Relaxed structures: PtSe2 on Bi2Te2S

In the stack, the two sheets are strained by up to about 3% to share a cell.

The stack (Bi6Pt4S3Se8Te6), relaxed in r2SCAN+rVV10:
27
Lattice="7.3633 0 0 -3.6816 6.3768 0 0 0 27.1874" pbc="T T F"
Te 0 0 7.004
Te 3.681 2.126 7.004
Te 0 4.252 7.004
Bi 2.453 0.001 8.779
Bi 6.136 2.124 8.779
Bi 2.455 4.252 8.779
S 4.91 0.004 10.525
S 1.23 2.124 10.525
S 4.905 4.25 10.526
Bi 3.681 2.127 12.268
Bi -0.001 4.251 12.268
Bi -3.681 6.376 12.267
Te -1.224 2.136 14.044
Te 2.448 4.251 14.053
Te -1.224 6.368 14.05
Se 2.15 1.243 17.533
Se 5.829 1.224 17.539
Se 0.309 4.42 17.523
Se 3.998 4.42 17.529
Pt 0.312 0.169 18.861
Pt 3.99 0.168 18.861
Pt -1.529 3.357 18.86
Pt 2.152 3.361 18.86
Se 0.312 2.295 20.191
Se 3.991 2.295 20.191
Se -1.532 5.48 20.192
Se 2.15 5.487 20.192
